Relaxed surfaces of LaBaNb2N3O3 (R3)

Miller indices refer to the conventional cell with roughly a = 5.8 Å, c = 14.2 Å. A slab's termination, or an adsorbate's site, needn't be the most stable one. Unless it was free, the lattice is the bulk crystal's, which may come from another functional.

A (0001) slab (6 Ba, 6 La, 18 N, 12 Nb and 18 O atoms), relaxed in r2SCAN with the first 28 atoms held:
60
Lattice="5.7597 0 0 0 9.9762 0 0 0 30.1889" pbc="T T F"
O 4.216 0.732 12.696
O 1.406 0.971 12.696
O 3.018 3.285 12.696
O 1.336 5.72 12.696
O 4.285 5.959 12.696
O 0.138 8.273 12.696
Ba 0 3.325 12.852
Ba 2.88 8.313 12.852
Nb 2.88 1.663 14.189
Nb 0 6.651 14.189
N 4.461 2.259 15.175
N 1.573 2.734 15.175
N 5.485 4.983 15.175
N 1.582 7.247 15.175
N 4.453 7.722 15.175
N 2.605 9.971 15.175
La 0 0 15.492
La 2.88 4.988 15.492
Nb 0 3.325 16.312
Nb 2.88 8.313 16.312
O 0.138 1.623 17.493
O 4.216 4.057 17.493
O 1.406 4.297 17.493
O 3.018 6.611 17.493
O 1.336 9.045 17.493
O 4.285 9.285 17.493
Ba 2.88 1.663 17.649
Ba 0 6.651 17.649
O 3.222 8.496 7.638
O 0.382 4.06 7.729
Ba 2.816 4.713 8.01
Ba 5.324 0.108 8.059
O 3.971 2.345 8.595
Nb 5.597 3.376 9.387
Nb 2.809 8.286 9.457
N 2.508 6.522 10.185
N 1.313 9.235 10.154
N 1.657 3.851 10.326
N 0.013 1.61 10.374
N 4.5 4.559 10.352
N 4.311 9.038 10.352
La 2.794 1.666 10.7
La 5.748 6.751 10.869
Nb 2.815 4.939 11.516
Nb 5.732 0.108 11.555
Nb 2.74 4.886 19.05
Nb 0.135 0.141 19.25
N 1.976 0.418 19.902
N 4.299 5.815 19.875
La 2.653 8.036 19.851
N 2.601 3.191 19.97
N 1.428 5.812 19.994
N 0.06 8.394 19.975
N 4.936 1.326 20.458
Nb 3.041 1.615 20.952
Nb 5.247 6.757 21.172
La 0.565 3.607 21.36
O 3.822 7.778 21.786
O 0.013 5.463 22.431
O 2.143 2.191 22.453

A (0001) slab (3 Ba, 3 La, 9 N, 6 Nb and 9 O atoms), relaxed in r2SCAN with the first 10 atoms held:
30
Lattice="5.7597 0 0 -2.8799 4.9881 0 0 0 28.8521" pbc="T T F"
Nb 0 3.325 12.696
N -0.275 1.658 13.682
N 1.582 3.921 13.682
N -1.307 4.397 13.682
La 2.88 1.663 13.999
Nb 0 0 14.819
O 4.216 0.732 16
O 1.406 0.971 16
O 3.018 3.285 16
Ba 0 3.325 16.156
Nb 0 0 7.97
N 1.619 0.531 8.749
N 4.491 1.137 8.749
N 2.53 3.321 8.749
La 0 3.325 9.28
Nb 2.88 1.663 9.915
O 1.351 2.372 11.093
O -1.501 2.633 11.093
O 0.151 4.972 11.093
Ba 0 0 11.405
Nb 2.88 1.663 17.566
N 2.591 0.004 18.5
N 4.461 2.242 18.5
N 1.588 2.742 18.5
La 0 0 19.046
Nb 0 3.325 19.876
O 0.285 1.673 20.767
O -1.574 3.905 20.767
O 1.288 4.398 20.767
Ba 2.88 1.663 21.155

A (02-21) slab (5 Ba, 5 La, 15 N, 10 Nb and 15 O atoms), relaxed in r2SCAN with the first 17 atoms held:
50
Lattice="5.7597 0 0 -2.8799 9.7356 0 0 0 27.9226" pbc="T T F"
N 4.461 3.985 11.805
Nb 2.88 2.913 12.224
O 1.406 1.324 12.65
O 0.138 6.161 12.828
Ba 2.88 6.321 12.815
O 4.216 1.283 12.886
Nb 2.88 9.73 13.406
N -1.307 8.508 13.794
N 2.605 3.599 14.035
La 0 3.912 14.085
N 1.582 8.427 14.262
Nb 0 7.354 14.681
O -1.474 5.766 15.108
O 0.138 0.867 15.285
Ba 2.88 1.028 15.272
O 1.336 5.725 15.344
Nb 2.88 4.436 15.863
O 2.765 2.455 7.837
Ba 0.017 7.047 7.931
O 2.869 6.679 8.233
Nb 2.943 0.8 8.738
N 1.549 9.359 8.689
La 2.999 4.497 9.095
N -0.343 4.658 9.1
N -1.344 9.27 9.084
Nb 2.873 8.117 9.657
O 1.178 6.899 10.337
Ba 0.053 1.822 10.399
O 3.101 1.563 10.456
O -1.511 6.811 10.576
Nb 0.013 5.259 10.836
N 1.617 4.041 11.245
N 2.63 8.936 11.512
La 0.019 8.781 11.619
N 4.389 3.269 16.428
La 2.762 8.385 16.481
N -0.297 8.089 16.552
N 1.582 3.319 16.858
Nb -0.032 2.069 17.418
O 3.133 5.858 17.542
O 4.422 0.456 17.58
Ba 0.056 5.435 17.79
O 1.714 0.778 18.138
Nb -0.08 8.839 18.296
N 1.55 7.775 18.815
La 2.917 2.901 18.888
N -0.435 2.861 18.987
Nb 2.927 6.609 19.283
N -1.235 7.687 19.311
O 2.547 4.921 20.056

A (01-12) slab (3 Ba, 3 La, 9 N, 6 Nb and 9 O atoms), relaxed in r2SCAN with the first 10 atoms held:
30
Lattice="5.7597 0 0 0 5.8363 0 0 0 26.2541" pbc="T T F"
N 2.605 0.157 12.016
O 0.138 2.99 11.999
Ba 2.88 3.141 12.055
La 0 0.421 12.193
O 4.285 1.671 13.901
N 4.453 4.712 13.864
Nb 2.88 0.148 14.026
O 1.336 1.535 14.098
Nb 0 3.292 14.183
N 1.582 4.441 14.255
Ba 0.05 0.224 7.914
N 5.434 3.159 7.933
O 2.923 5.67 7.963
La 3.041 3.368 8.217
N 1.611 1.827 9.705
Nb 0.07 3.087 9.793
O 1.128 4.746 9.935
Nb 2.909 0.35 10.003
N 4.457 1.423 10.066
O 4.025 4.317 10.055
Ba 5.732 0.264 16.199
O 2.973 0.352 16.178
N 5.561 3.093 16.185
La 2.773 3.299 16.461
O 1.519 4.616 18.002
Nb 2.807 0.435 18.101
N 1.505 1.77 18.136
Nb 5.598 3.116 18.058
O 4.278 4.599 18.163
N 4.315 1.712 18.298

A (01-15) slab (5 Ba, 5 La, 15 N, 10 Nb and 15 O atoms), relaxed in r2SCAN with the first 17 atoms held:
50
Lattice="5.7597 0 0 2.8799 9.5978 0 0 0 28.1437" pbc="T T F"
N 4.461 3.875 11.776
Nb 5.76 5.367 12.228
O 7.165 6.798 12.766
N 2.605 1.914 12.907
O 4.216 6.591 12.885
La 5.76 2.077 13.18
Nb 2.88 8.143 13.713
N 7.333 9.564 14.031
O 5.898 4.482 14.102
Ba 2.88 4.595 14.217
N 4.461 9.152 14.269
Nb 2.88 1.046 14.721
O 4.285 2.478 15.258
O 1.336 2.27 15.378
N 2.605 7.191 15.4
La 5.76 7.354 15.672
Nb 5.76 3.822 16.206
O 5.881 5.984 7.58
N 5.383 1.213 8.011
La 3.019 1.264 8.28
Nb 5.842 7.312 8.82
N 4.624 8.843 8.858
Ba 5.807 3.789 9.027
O 2.937 3.446 9.18
N 7.512 8.135 9.284
Nb 0.072 0.207 9.467
O 4.061 1.269 10.424
O 1.238 1.591 10.432
N 5.463 6.279 10.445
La 2.874 6.511 10.771
Nb 2.89 2.925 11.1
N 1.562 4.317 11.586
Ba 5.754 8.977 11.696
O 3.034 8.739 11.775
Ba 5.792 0.231 16.625
N 4.453 5.194 16.575
N 1.525 4.842 16.711
O 3.101 0.246 16.762
Nb 2.854 6.372 17.29
La 2.876 3.055 17.719
O 7.002 7.444 17.92
O 4.309 7.738 17.92
N 5.443 2.832 17.987
Nb 5.793 9.226 18.562
O 2.997 5.111 18.864
N 1.702 1.015 19.057
Ba 5.679 5.342 19.339
N 4.409 0.324 19.444
Nb 5.736 1.778 19.57
O 5.763 3.097 20.804

A (10-14) slab (8 Ba, 8 La, 24 N, 16 Nb and 24 O atoms), relaxed in r2SCAN with the first 32 atoms held:
80
Lattice="8.1998 0 0 0 11.5195 0 0 0 27.4706" pbc="T T F"
Nb 6.282 0 12.21
O 0.154 0.138 12.171
Nb 6.282 5.76 12.21
O 0.154 5.898 12.171
Ba 0.213 2.88 12.321
N 4.272 5.485 12.257
Ba 0.213 8.64 12.321
N 4.272 11.245 12.257
Nb 2.343 0 12.433
Nb 2.343 5.76 12.433
La 4.454 2.88 12.517
La 4.454 8.64 12.517
N 2.436 1.582 13.581
O 6.379 4.216 13.595
N 2.436 7.341 13.581
O 6.379 9.976 13.595
O 6.185 1.406 13.735
O 6.185 7.165 13.735
N 2.05 4.453 13.859
N 2.05 10.212 13.859
Nb 2.236 2.88 15.127
O 4.308 3.018 15.089
Nb 2.236 8.64 15.127
O 4.308 8.778 15.089
Ba 4.367 0 15.239
N 0.226 2.605 15.174
Ba 4.367 5.76 15.239
N 0.226 8.365 15.174
La 0.408 0 15.435
Nb 6.497 2.88 15.35
La 0.408 5.76 15.435
Nb 6.497 8.64 15.35
O 6.481 1.204 8.346
N 1.955 10.393 8.314
N 2.037 4.678 8.414
O 4.356 8.606 8.955
N 0.061 8.307 9.093
Ba 4.259 0.072 9.202
O 4.268 2.895 9.205
Nb 2.121 8.894 9.244
Ba 4.253 5.796 9.326
N 0.204 2.762 9.418
Nb 2.205 3.17 9.39
La 0.232 0.201 9.502
Nb 6.388 2.712 9.522
Nb 6.349 8.666 9.574
La 0.297 5.789 9.67
N 6.448 10.27 10.545
O 2.222 1.055 10.563
N 6.416 4.579 10.551
O 2.217 6.819 10.584
N 6.139 7.4 10.931
O 2.228 9.69 10.956
N 6.159 1.623 11.05
O 2.265 3.992 11.101
O 2.396 1.213 16.422
N 6.608 4.493 16.394
O 2.326 6.947 16.404
N 6.605 10.307 16.46
O 2.069 9.911 16.639
N 6.241 7.372 16.731
O 2.297 4.021 16.779
N 6.229 1.682 16.929
La 4.382 3.096 17.975
Nb 6.258 11.401 17.97
O 0.392 0.152 18.077
N 4.324 5.64 18.096
O 0.422 5.764 18.062
N 4.315 11.201 18.113
Nb 2.415 0.35 18.174
Nb 6.318 5.723 18.229
Nb 2.416 6.174 18.178
Ba 0.243 2.964 18.287
Ba 0.221 8.738 18.418
La 4.751 8.578 18.591
N 2.629 1.861 19.11
O 6.273 4.064 19.138
N 2.584 7.681 19.139
O 6.428 7.166 19.422
O 6.5 10.183 19.384
